Relaxed structures: Im-3m W(110) on Fd-3m ZnAl2O4(100)

9 cells of W(110) on 2 of ZnAl2O4(100), with [1-12] along [001]; the film is strained by +4.2% and −1.8% in the plane and −0.8% along its normal. The learned potential PET-MAD placed the film on the substrate, for up to three pairs of terminations. DFT then relaxed up to 6 Å on each side of the interface, with the rest of the substrate held and the rest of the film rigid, and the same atoms of each slab alone.

The interface (Al36O72W54Zn18), relaxed in r2SCAN+rVV10:
180
Lattice="5.7 5.7 0 -5.7 5.7 0 0 0 44.8" pbc="T T F"
O 1.222 3.282 6.902
O 1.222 8.982 6.902
O -1.501 5.044 7.394
O 4.199 5.044 7.394
Al -0.114 4.091 7.483
Al -0.114 9.791 7.483
Zn 2.373 2.898 8.289
Zn 2.373 8.599 8.289
Al -1.512 5.674 9.116
Al 4.188 5.674 9.116
O -0.05 1.139 9.196
O -0.05 6.839 9.196
O 0.074 4.367 9.257
O -2.944 6.97 9.323
O 2.756 6.97 9.323
O 0.074 10.068 9.257
O -2.965 4.435 9.483
O 2.735 4.435 9.483
Al -4.379 5.715 9.543
Al 1.321 5.715 9.543
Zn -0.014 2.701 10.324
Zn -0.014 8.401 10.324
O -1.62 5.708 11.186
O 4.08 5.708 11.186
Al -2.848 4.278 11.348
Al 2.852 4.278 11.348
O -4.125 5.733 11.33
O 1.575 5.733 11.33
Al -2.834 7.133 11.348
Al 2.866 7.133 11.348
O -1.586 2.848 11.448
O -1.586 8.548 11.448
O 1.579 2.838 11.456
O 1.579 8.538 11.456
Zn -0.079 5.7 12.362
Zn 5.621 5.7 12.362
O -2.85 4.113 13.247
O 2.85 4.113 13.247
O -2.85 7.287 13.247
O 2.85 7.287 13.247
Al -1.425 2.85 13.361
Al 1.425 2.85 13.361
Al -1.425 8.55 13.361
Al 1.425 8.55 13.361
O 0 1.587 13.476
O 0 4.113 13.476
O 0 7.287 13.476
O 0 9.813 13.476
Zn -2.85 5.7 14.369
Zn 2.85 5.7 14.369
O -1.263 2.85 15.262
O 1.263 2.85 15.262
O -1.263 8.55 15.262
O 1.263 8.55 15.262
Al 0 1.425 15.377
Al 0 4.275 15.377
Al 0 7.125 15.377
Al 0 9.975 15.377
O -4.437 5.7 15.491
O -1.263 5.7 15.491
O 1.263 5.7 15.491
O 4.437 5.7 15.491
Zn -2.85 2.85 16.384
Zn 2.85 2.85 16.384
O 0 1.263 17.278
O 0 4.437 17.278
O 0 6.963 17.278
O 0 10.137 17.278
Al -4.275 5.7 17.392
Al -1.425 5.7 17.392
Al 1.425 5.7 17.392
Al 4.275 5.7 17.392
O -2.85 4.437 17.507
O 2.85 4.437 17.507
O -2.85 6.963 17.507
O 2.85 6.963 17.507
Zn 0 2.85 18.4
Zn 0 8.55 18.4
O -4.113 5.7 19.293
O -1.587 5.7 19.293
O 1.587 5.7 19.293
O 4.113 5.7 19.293
Al -2.85 4.275 19.407
Al 2.85 4.275 19.407
Al -2.85 7.125 19.407
Al 2.85 7.125 19.407
O -1.587 2.85 19.522
O 1.587 2.85 19.522
O -1.587 8.55 19.522
O 1.587 8.55 19.522
Zn 0.007 0.016 20.432
Zn -0.005 5.652 20.424
O -2.85 4.131 21.304
O 2.847 4.07 21.308
O -2.859 7.279 21.309
O 2.856 7.317 21.287
Al -1.413 2.874 21.449
Al -1.424 8.525 21.425
Al 1.431 8.582 21.416
Al 1.407 2.811 21.477
O 0.041 7.299 21.47
O -0.036 1.565 21.603
O 0.043 4.082 21.559
O -0.026 9.823 21.565
Zn 2.843 5.701 22.221
Zn -2.732 5.713 22.414
Al 0.06 7.072 23.33
O 1.284 8.516 23.305
O 1.227 2.819 23.434
O -1.325 2.87 23.354
O -1.082 5.707 23.362
O -1.265 8.472 23.352
O -4.451 5.76 23.512
Al -0.065 9.918 23.467
Al -0.118 1.434 23.56
Al 0.001 4.289 23.578
O 4.323 5.638 23.585
O 1.431 5.714 23.642
Zn 2.854 8.503 24.62
Zn 2.836 2.896 24.669
Al 2.901 5.58 24.851
Al -3.745 5.319 25.087
O 0.353 9.992 25.279
O -0.509 1.455 25.51
O -0.145 4.386 25.499
O -2.208 6.455 25.611
W 0.305 2.822 26.885
W -1.711 4.638 26.855
W 5.362 5.384 26.913
W 0.909 5.876 26.882
W 3.424 7.231 26.914
W -0.999 7.788 26.931
W 1.538 9.118 26.927
W 2.831 4.041 26.997
W -3.519 6.742 27.176
W -1.945 3.135 29.108
W 0.569 4.417 29.119
W -3.873 5.006 29.144
W 3.126 5.683 29.13
W -1.313 6.297 29.092
W 1.209 7.556 29.102
W -0.676 9.467 29.112
W -0.072 1.246 29.155
W 2.467 2.534 29.21
W -1.651 4.718 31.341
W 5.312 5.353 31.346
W 0.878 5.988 31.335
W 3.411 7.261 31.343
W -1.013 7.895 31.34
W 1.514 9.141 31.343
W 0.247 2.822 31.352
W 2.786 4.107 31.358
W -3.544 6.618 31.361
W -0.07 1.243 33.556
W 2.463 2.51 33.556
W -1.97 3.143 33.556
W 0.563 4.41 33.556
W -3.87 5.043 33.556
W 3.097 5.676 33.556
W -1.337 6.31 33.556
W 1.197 7.576 33.556
W -0.703 9.476 33.556
W 0.246 2.824 35.768
W 2.78 4.091 35.768
W -1.654 4.724 35.768
W 5.313 5.358 35.768
W 0.88 5.991 35.768
W -3.554 6.624 35.768
W 3.413 7.258 35.768
W -1.02 7.891 35.768
W 1.513 9.158 35.768
W -0.069 1.24 37.894
W 2.465 2.507 37.894
W -1.969 3.14 37.894
W 0.564 4.407 37.894
W -3.869 5.04 37.894
W 3.098 5.674 37.894
W -1.335 6.307 37.894
W 1.198 7.574 37.894
W -0.702 9.474 37.894

The strained slab of Im-3m W(110) alone (W54), relaxed in r2SCAN+rVV10:
54
Lattice="5.7 5.7 0 -5.7 5.7 0 0 0 24" pbc="T T F"
W 0.303 2.882 6.548
W 2.836 4.148 6.548
W -1.597 4.782 6.548
W 5.37 5.415 6.548
W 0.936 6.048 6.548
W -3.497 6.682 6.548
W 3.469 7.315 6.548
W -0.964 7.948 6.548
W 1.569 9.215 6.548
W -0.014 1.299 8.678
W 2.519 2.566 8.678
W -1.915 3.199 8.678
W 0.619 4.465 8.678
W -3.814 5.099 8.678
W 3.152 5.732 8.678
W -1.281 6.365 8.678
W 1.252 7.632 8.678
W -0.648 9.532 8.678
W 0.303 2.882 10.904
W 2.836 4.149 10.904
W -1.598 4.782 10.904
W 5.369 5.415 10.904
W 0.936 6.049 10.904
W -3.498 6.682 10.904
W 3.469 7.315 10.904
W -0.964 7.949 10.904
W 1.569 9.215 10.904
W -0.014 1.299 13.109
W 2.52 2.565 13.109
W -1.914 3.199 13.109
W 0.62 4.465 13.109
W -3.814 5.099 13.109
W 3.153 5.732 13.109
W -1.28 6.365 13.109
W 1.253 7.632 13.109
W -0.647 9.532 13.109
W 0.302 2.88 15.321
W 2.836 4.147 15.321
W -1.598 4.78 15.321
W 5.369 5.413 15.321
W 0.936 6.047 15.321
W -3.498 6.68 15.321
W 3.469 7.313 15.321
W -0.964 7.947 15.321
W 1.569 9.213 15.321
W -0.013 1.296 17.447
W 2.521 2.563 17.447
W -1.913 3.196 17.447
W 0.621 4.463 17.447
W -3.813 5.096 17.447
W 3.154 5.729 17.447
W -1.279 6.363 17.447
W 1.254 7.629 17.447
W -0.646 9.529 17.447

The interface (Al36O72W54Zn18), relaxed in r2SCAN+rVV10:
180
Lattice="5.7 5.7 0 -5.7 5.7 0 0 0 44.8" pbc="T T F"
O 1.256 3.025 6.6
O 1.256 8.725 6.6
O -1.606 4.468 7.109
O 4.094 4.468 7.109
Al -0.073 3.745 7.275
Al -0.073 9.445 7.275
Zn -2.972 3.066 7.741
Zn 2.728 3.066 7.741
O -0.095 1.133 8.778
Al -1.513 5.598 8.837
Al 4.187 5.598 8.837
O -0.095 6.833 8.778
O 0.087 4.39 8.934
O -2.906 6.961 8.921
O 2.794 6.961 8.921
O 0.087 10.09 8.934
Al -4.361 5.763 9.148
Al 1.339 5.763 9.148
O -2.988 4.457 9.165
O 2.712 4.457 9.165
Zn -0.001 2.673 9.985
Zn -0.001 8.373 9.985
O -1.617 5.708 10.841
O 4.083 5.708 10.841
Al -2.876 4.29 11.003
Al 2.824 4.29 11.003
O -4.143 5.772 10.952
O 1.557 5.772 10.952
Al -2.835 7.148 10.966
Al 2.865 7.148 10.966
O 1.567 2.847 11.111
O -1.588 2.855 11.093
O 1.567 8.547 11.111
O -1.588 8.555 11.093
Zn -0.071 5.703 12.012
Zn 5.629 5.703 12.012
O -2.85 4.113 12.893
O 2.85 4.113 12.893
O -2.85 7.287 12.893
O 2.85 7.287 12.893
Al -1.425 2.85 13.008
Al 1.425 2.85 13.008
Al -1.425 8.55 13.008
Al 1.425 8.55 13.008
O 0 1.587 13.122
O 0 4.113 13.122
O 0 7.287 13.122
O 0 9.813 13.122
Zn -2.85 5.7 14.015
Zn 2.85 5.7 14.015
O -1.263 2.85 14.908
O 1.263 2.85 14.908
O -1.263 8.55 14.908
O 1.263 8.55 14.908
Al 0 1.425 15.023
Al 0 4.275 15.023
Al 0 7.125 15.023
Al 0 9.975 15.023
O -4.437 5.7 15.137
O -1.263 5.7 15.137
O 1.263 5.7 15.137
O 4.437 5.7 15.137
Zn -2.85 2.85 16.03
Zn 2.85 2.85 16.03
O 0 1.263 16.924
O 0 4.437 16.924
O 0 6.963 16.924
O 0 10.137 16.924
Al -4.275 5.7 17.038
Al -1.425 5.7 17.038
Al 1.425 5.7 17.038
Al 4.275 5.7 17.038
O -2.85 4.437 17.153
O 2.85 4.437 17.153
O -2.85 6.963 17.153
O 2.85 6.963 17.153
Zn 0 2.85 18.046
Zn 0 8.55 18.046
O -4.113 5.7 18.939
O -1.587 5.7 18.939
O 1.587 5.7 18.939
O 4.113 5.7 18.939
Al -2.85 4.275 19.053
Al 2.85 4.275 19.053
Al -2.85 7.125 19.053
Al 2.85 7.125 19.053
O -1.587 2.85 19.168
O 1.587 2.85 19.168
O -1.587 8.55 19.168
O 1.587 8.55 19.168
Zn 0 5.687 20.042
Zn -0.001 0.009 20.05
O -2.852 4.134 20.976
O 2.85 4.106 20.965
O -2.851 7.265 20.973
O 2.849 7.292 20.966
O 0.005 1.609 21.147
Al 1.436 2.844 21.079
Al -1.432 2.868 21.067
O 0.037 7.28 21.142
Al -1.427 8.528 21.052
Al 1.44 8.556 21.071
O 0.013 9.797 21.132
O 0.024 4.112 21.165
Zn 2.872 5.699 22.107
Zn -2.81 5.696 22.195
Al -0.084 1.409 23.009
O 1.227 2.833 23.016
O -1.266 2.88 22.99
Al -0.023 4.302 23.039
O 4.513 5.697 23.044
Al 0.003 7.083 22.994
O -1.242 8.51 22.954
O 1.211 8.563 23.008
Al -0.068 10.003 22.98
O -1.149 5.71 23.14
O -4.486 5.73 23.316
O 1.289 5.675 23.331
Zn -2.818 8.415 24.108
Zn -2.861 2.955 24.186
Al 2.041 5.567 25.047
O 3.221 4.258 25.12
Al -4.203 5.804 25.151
O 2.947 7.066 25.165
O -3.07 4.455 25.286
O -3.002 7.11 25.497
W 3.385 3.981 27.134
W 1.423 2.027 27.222
W 5.33 5.807 27.195
W -1.725 6.501 27.153
W 2.736 7.098 27.21
W -0.996 3.26 27.285
W -3.592 4.382 27.297
W 0.722 5.265 27.289
W 0.154 8.318 27.319
W -0.776 1.685 29.405
W 1.151 3.579 29.416
W -1.409 4.851 29.418
W 3.032 5.477 29.399
W -3.933 6.123 29.393
W 0.486 6.759 29.438
W -2.044 8.005 29.389
W -0.144 9.919 29.407
W 2.409 8.636 29.459
W 1.447 1.995 31.617
W -1.085 3.264 31.629
W 3.351 3.895 31.626
W -3.624 4.537 31.63
W 0.817 5.159 31.632
W 5.242 5.798 31.623
W -1.725 6.434 31.621
W 2.714 7.053 31.638
W 0.176 8.336 31.632
W -0.772 1.68 33.836
W 1.128 3.58 33.836
W -1.405 4.847 33.836
W 3.028 5.48 33.836
W -3.938 6.113 33.836
W 0.495 6.747 33.836
W -2.038 8.013 33.836
W 2.395 8.647 33.836
W -0.138 9.913 33.836
W 1.446 1.995 36.048
W -1.088 3.261 36.048
W 3.345 3.895 36.048
W -3.621 4.528 36.048
W 0.812 5.161 36.048
W 5.245 5.795 36.048
W -1.721 6.428 36.048
W 2.712 7.061 36.048
W 0.179 8.328 36.048
W -0.773 1.677 38.174
W 1.127 3.577 38.174
W -1.406 4.844 38.174
W 3.027 5.477 38.174
W -3.939 6.111 38.174
W 0.494 6.744 38.174
W -2.039 8.011 38.174
W 2.394 8.644 38.174
W -0.139 9.911 38.174
